Relaxed structures: Pnma CaZrO3(100) on P-3m1 MgAl2C2(10-11)

2 cells of CaZrO3(100) on 4 of MgAl2C2(10-11), with [010] along [01-1-1]; the film is strained by +2.5% and −4.9% in the plane and +1.3% along its normal. The learned potential PET-MAD placed the film on the substrate, for up to three pairs of terminations. DFT then relaxed up to 6 Å on each side of the interface, with the rest of the substrate held and the rest of the film rigid, and the same atoms of each slab alone.

The interface (56 Al, 56 C, 28 Ca, 28 Mg, 84 O and 28 Zr atoms), relaxed in r2SCAN+rVV10:
280
Lattice="-5.0493 6.4559 0 -8.4155 -6.4559 0 0 0 51.2" pbc="T T F"
Al -8.418 -4.186 6.872
Al -10.101 2.27 6.872
Al -6.735 2.27 6.872
Al -3.369 2.27 6.872
C -10.1 -3.281 7.313
C -6.734 -3.281 7.313
C -8.417 3.175 7.313
C -5.051 3.175 7.313
Mg -11.779 -1.329 7.448
Mg -8.413 -1.329 7.448
Mg -5.047 -1.329 7.448
Mg -6.73 5.126 7.448
C -8.417 -6.055 7.686
C -10.1 0.401 7.686
C -6.734 0.401 7.686
C -3.368 0.401 7.686
Al -11.784 1.175 8.396
Al -8.418 1.175 8.396
Al -5.052 1.175 8.396
Al -1.686 1.175 8.396
Al -10.099 -2.803 9.273
Al -6.733 -2.803 9.273
Al -8.416 3.653 9.273
Al -5.049 3.653 9.273
C -11.781 -1.952 9.952
C -8.415 -1.952 9.952
C -5.049 -1.952 9.952
C -6.732 4.504 9.952
Mg -10.1 -0.126 10.158
Mg -6.734 -0.126 10.158
Mg -3.367 -0.126 10.158
Mg -5.051 6.33 10.158
C -6.732 -4.766 10.329
C -8.415 1.69 10.329
C -5.049 1.69 10.329
C -1.683 1.69 10.329
Al -8.416 -3.898 10.952
Al -10.099 2.558 10.952
Al -6.733 2.558 10.952
Al -3.367 2.558 10.952
Al -11.782 -1.488 11.909
Al -8.415 -1.488 11.909
Al -5.049 -1.488 11.909
Al -6.732 4.968 11.909
C -10.099 -0.635 12.567
C -6.732 -0.635 12.567
C -3.366 -0.635 12.567
C -5.049 5.821 12.567
Mg -11.782 1.19 12.732
Mg -8.415 1.19 12.732
Mg -5.049 1.19 12.732
Mg -1.683 1.19 12.732
C -8.415 -3.441 12.898
C -5.049 -3.441 12.898
C -6.732 3.015 12.898
C -3.366 3.015 12.898
Al -10.099 -2.587 13.555
Al -6.732 -2.587 13.555
Al -8.415 3.868 13.555
Al -5.049 3.868 13.555
Al -10.099 -0.171 14.51
Al -6.732 -0.171 14.51
Al -3.366 -0.171 14.51
Al -5.049 6.284 14.51
C -11.782 0.682 15.168
C -8.415 0.682 15.168
C -5.049 0.682 15.168
C -1.683 0.682 15.168
Mg -8.415 -3.949 15.333
Mg -10.099 2.507 15.333
Mg -6.732 2.507 15.333
Mg -3.366 2.507 15.333
C -10.099 -2.124 15.499
C -6.732 -2.124 15.499
C -3.366 -2.124 15.499
C -5.049 4.332 15.499
Al -11.782 -1.271 16.156
Al -8.416 -1.271 16.156
Al -5.049 -1.271 16.156
Al -1.683 -1.271 16.156
Al -11.782 1.145 17.112
Al -8.415 1.145 17.112
Al -5.049 1.145 17.112
Al -1.683 1.145 17.112
C -8.416 -4.458 17.769
C -10.099 1.998 17.769
C -6.732 1.998 17.769
C -3.366 1.998 17.769
Mg -10.099 -2.633 17.934
Mg -6.732 -2.633 17.934
Mg -8.415 3.823 17.934
Mg -5.049 3.823 17.934
C -11.782 -0.808 18.1
C -8.415 -0.808 18.1
C -5.049 -0.808 18.1
C -1.683 -0.808 18.1
Al -10.086 0.05 18.749
Al -8.422 -6.398 18.759
Al -6.745 0.052 18.764
Al -3.358 0.051 18.758
Al -8.43 -3.989 19.73
Al -10.109 2.447 19.706
Al -3.352 2.44 19.722
Al -6.732 2.469 19.727
C -6.727 -3.121 20.301
C -5.023 3.323 20.327
C -10.117 -3.145 20.434
C -8.443 3.286 20.385
Mg -11.755 -1.334 20.459
Mg -5.063 -1.318 20.472
Mg -8.446 -1.312 20.567
Mg -1.663 -1.265 20.553
C -8.433 -5.926 20.706
C -10.094 0.493 20.706
C -6.743 0.528 20.715
C -3.353 0.519 20.713
Al -6.737 -5.123 21.343
Al -8.431 1.377 21.418
Al -5.037 1.357 21.37
Al -1.682 1.368 21.456
Al -6.71 -2.671 22.232
Al -5.03 3.838 22.238
Al -3.347 -2.568 22.269
Al -10.093 -2.618 22.387
C -6.715 4.676 22.841
C -8.378 -1.836 22.956
C -5.069 -1.837 23.026
Mg -6.76 -0.102 23.029
C -6.657 -4.622 23.221
C -11.822 -1.875 23.164
Mg -10.238 -0.052 23.226
Mg -3.438 -0.135 23.264
C -5.077 1.796 23.292
Mg -5.083 6.329 23.297
C -8.335 1.817 23.485
C -1.63 1.879 23.503
Al -8.261 -3.715 23.83
Al -5.024 -3.709 23.84
Al -6.661 2.875 23.831
Al -3.428 2.681 23.885
O -10.145 0.1 25.194
O -3.287 0.063 25.228
O -0.197 -0.096 25.538
O -6.342 3.341 25.523
O -7.942 -3.498 25.572
O -4.865 -3.51 25.695
Ca -9.738 -1.983 25.788
O -3.483 2.752 25.758
Ca -5.204 1.144 25.934
Zr -8.657 1.173 25.878
Zr -1.802 1.175 25.889
Zr -6.441 -2.147 26.084
Zr -4.703 4.464 26.05
O -7.775 -0.682 26.157
Ca -3.108 -1.862 26.289
Ca -11.797 1.091 26.282
O -5.16 -0.855 27.12
O -11.496 -1.346 27.173
O -7.151 1.586 27.302
O -9.755 -3.885 27.37
O -2.433 0.101 27.718
O -9.818 1.005 27.754
O -6.775 -2.864 27.907
O -5.439 4.109 27.893
O -7.526 -5.56 28.626
O -3.278 -2.437 28.631
Ca -7.358 -0.391 28.607
Ca -3.227 2.973 28.624
Zr -8.404 -3.694 28.906
Zr -10.812 -0.374 28.908
Zr -4.053 -0.419 28.909
Zr -6.697 2.767 28.894
O -4.899 1.477 29.027
O -9.188 -1.671 29.109
Ca -5.107 -3.672 29.304
Ca -0.785 -0.543 29.309
O -9.962 -4.198 30.146
O -11.875 -1.735 30.095
O -5.658 -1.073 30.074
O -7.57 1.383 30.14
O -7.24 -3.423 30.687
O -3.032 -0.195 30.687
O -10.351 0.561 30.689
O -6.144 3.789 30.689
Ca -9.676 -2.099 31.481
Ca -5.468 1.129 31.481
O -4.526 -3.313 31.604
O -0.318 -0.085 31.604
Zr -6.227 -2.038 31.841
Zr -8.751 1.19 31.842
Zr -2.019 1.189 31.841
Zr -4.544 4.418 31.842
O -7.926 -0.763 32.077
O -3.719 2.465 32.077
Ca -6.984 -5.206 32.202
Ca -2.776 -1.978 32.202
O -9.421 -3.881 32.996
O -11.356 -1.408 32.992
O -5.213 -0.653 32.996
O -7.149 1.82 32.992
O -6.729 -3.022 33.609
O -2.522 0.206 33.609
O -9.841 0.96 33.606
O -5.634 4.188 33.606
Ca -7.405 -0.365 34.401
Ca -3.198 2.863 34.401
O -7.505 -5.605 34.525
O -3.297 -2.377 34.525
Zr -8.33 -3.651 34.761
Zr -10.855 -0.424 34.761
Zr -4.122 -0.423 34.761
Zr -6.648 2.804 34.761
O -9.153 -1.699 35
O -4.946 1.529 35
Ca -5.048 -3.711 35.122
Ca -0.841 -0.483 35.122
O -9.931 -4.283 35.912
O -11.87 -1.808 35.915
O -5.723 -1.055 35.912
O -7.663 1.42 35.915
O -7.24 -3.423 36.527
O -3.032 -0.195 36.527
O -10.351 0.561 36.529
O -6.144 3.789 36.529
Ca -9.676 -2.099 37.321
Ca -5.468 1.129 37.321
O -4.526 -3.313 37.444
O -0.318 -0.085 37.444
Zr -6.227 -2.038 37.681
Zr -8.751 1.19 37.682
Zr -2.019 1.189 37.681
Zr -4.544 4.418 37.682
O -7.926 -0.763 37.917
O -3.719 2.465 37.917
Ca -6.984 -5.206 38.043
Ca -2.776 -1.978 38.043
O -9.421 -3.881 38.837
O -11.356 -1.408 38.833
O -5.213 -0.653 38.837
O -7.149 1.82 38.833
O -6.728 -3.05 39.423
O -2.52 0.178 39.423
O -9.868 0.973 39.422
O -5.66 4.201 39.422
Ca -7.386 -0.355 40.203
Ca -3.178 2.872 40.203
O -7.514 -5.615 40.427
O -3.306 -2.387 40.427
Zr -8.303 -3.627 40.611
Zr -10.822 -0.403 40.609
Zr -4.095 -0.399 40.611
Zr -6.615 2.825 40.609
O -9.152 -1.698 40.871
O -4.944 1.53 40.871
Ca -5.09 -3.733 40.991
Ca -0.882 -0.505 40.991
O -9.947 -4.339 41.703
O -11.912 -1.819 41.711
O -5.739 -1.111 41.703
O -7.704 1.409 41.711
O -7.194 -3.384 42.305
O -2.987 -0.156 42.305
O -10.303 0.594 42.309
O -6.096 3.822 42.309
Ca -9.596 -2.019 43.298
Ca -5.388 1.209 43.298
O -4.765 -3.496 43.537
Zr -6.166 -1.88 43.48
O -0.557 -0.268 43.537
Zr -8.58 1.209 43.477
Zr -1.958 1.348 43.48
Zr -4.373 4.437 43.477
Ca -7.114 -5.291 43.687
Ca -2.906 -2.063 43.687
O -7.852 -0.708 43.829
O -3.644 2.52 43.829
O -9.018 -4.019 44.337
O -11.403 -0.974 44.34
O -4.811 -0.791 44.337
O -7.195 2.254 44.34

The strained slab of Pnma CaZrO3(100) alone (28 Ca, 84 O and 28 Zr atoms), relaxed in r2SCAN+rVV10:
140
Lattice="-5.0493 6.4559 0 -8.4155 -6.4559 0 0 0 33.6" pbc="T T F"
O -7.638 -3.267 7.221
O -3.43 -0.039 7.221
O -10.306 0.15 7.217
O -6.098 3.378 7.217
O -4.594 -3.347 7.718
O -0.386 -0.119 7.718
Ca -9.555 -2 7.85
Ca -5.348 1.228 7.85
O -7.688 -0.563 8.011
O -3.48 2.665 8.011
Zr -6.286 -2.181 8.079
Zr -2.079 1.047 8.079
Zr -8.923 1.19 8.084
Zr -4.715 4.418 8.084
Ca -7.064 -5.263 8.267
Ca -2.856 -2.035 8.267
O -9.469 -3.904 9.254
O -11.408 -1.428 9.251
O -5.262 -0.676 9.254
O -7.2 1.8 9.251
O -6.715 -2.957 9.856
O -2.507 0.271 9.856
O -9.803 0.988 9.851
O -5.596 4.216 9.851
Ca -7.365 -0.324 10.568
Ca -3.157 2.904 10.568
O -7.512 -5.592 10.698
O -3.304 -2.364 10.698
Zr -8.36 -3.66 10.95
Zr -4.152 -0.432 10.95
Zr -10.89 -0.429 10.952
Zr -6.683 2.799 10.952
O -9.147 -1.673 11.128
O -4.94 1.555 11.128
Ca -5.072 -3.706 11.363
Ca -0.865 -0.478 11.363
O -9.939 -4.242 12.13
O -11.848 -1.807 12.133
O -5.731 -1.014 12.13
O -7.64 1.421 12.133
O -7.245 -3.408 12.726
O -3.037 -0.18 12.726
O -10.356 0.576 12.728
O -6.149 3.804 12.728
Ca -9.681 -2.084 13.52
Ca -5.473 1.144 13.52
O -4.53 -3.298 13.643
O -0.323 -0.07 13.643
Zr -6.232 -2.023 13.88
Zr -8.756 1.205 13.881
Zr -2.024 1.205 13.88
Zr -4.548 4.433 13.881
O -7.931 -0.748 14.116
O -3.723 2.48 14.116
Ca -6.989 -5.191 14.242
Ca -2.781 -1.963 14.242
O -9.426 -3.866 15.036
O -11.361 -1.393 15.032
O -5.218 -0.638 15.036
O -7.154 1.835 15.032
O -6.734 -3.007 15.649
O -2.527 0.221 15.649
O -9.846 0.976 15.645
O -5.639 4.204 15.645
Ca -7.41 -0.35 16.44
Ca -3.203 2.878 16.44
O -7.51 -5.59 16.564
O -3.302 -2.362 16.564
Zr -8.335 -3.636 16.8
Zr -10.86 -0.409 16.801
Zr -4.127 -0.408 16.8
Zr -6.653 2.819 16.801
O -9.158 -1.684 17.039
O -4.951 1.544 17.039
Ca -5.053 -3.696 17.161
Ca -0.846 -0.468 17.161
O -9.936 -4.268 17.952
O -11.875 -1.793 17.954
O -5.728 -1.04 17.952
O -7.668 1.435 17.954
O -7.245 -3.408 18.566
O -3.037 -0.18 18.566
O -10.356 0.576 18.568
O -6.149 3.804 18.568
Ca -9.681 -2.084 19.36
Ca -5.473 1.144 19.36
O -4.53 -3.298 19.484
O -0.323 -0.07 19.484
Zr -6.232 -2.023 19.721
Zr -8.756 1.205 19.721
Zr -2.024 1.205 19.721
Zr -4.548 4.433 19.721
O -7.931 -0.748 19.956
O -3.723 2.48 19.956
Ca -6.989 -5.191 20.082
Ca -2.781 -1.963 20.082
O -9.426 -3.866 20.876
O -11.361 -1.393 20.872
O -5.218 -0.638 20.876
O -7.154 1.835 20.872
O -6.733 -3.035 21.463
O -2.525 0.193 21.463
O -9.873 0.988 21.461
O -5.665 4.216 21.461
Ca -7.391 -0.34 22.243
Ca -3.183 2.888 22.243
O -7.519 -5.6 22.466
O -3.311 -2.372 22.466
Zr -10.827 -0.388 22.649
Zr -6.62 2.84 22.649
Zr -8.308 -3.612 22.651
Zr -4.1 -0.384 22.651
O -9.157 -1.682 22.911
O -4.949 1.546 22.911
Ca -5.095 -3.718 23.03
Ca -0.887 -0.49 23.03
O -9.952 -4.324 23.742
O -5.744 -1.096 23.742
O -11.917 -1.803 23.75
O -7.709 1.425 23.75
O -7.199 -3.369 24.344
O -2.992 -0.141 24.344
O -10.308 0.609 24.349
O -6.101 3.837 24.349
Ca -9.601 -2.004 25.337
Ca -5.393 1.224 25.337
Zr -6.17 -1.864 25.52
Zr -8.585 1.224 25.517
Zr -1.963 1.364 25.52
Zr -4.378 4.452 25.517
O -4.77 -3.481 25.577
O -0.562 -0.253 25.577
Ca -7.119 -5.276 25.726
Ca -2.911 -2.048 25.726
O -7.857 -0.693 25.868
O -3.649 2.535 25.868
O -9.023 -4.004 26.376
O -11.408 -0.959 26.379
O -4.815 -0.776 26.376
O -7.2 2.269 26.379
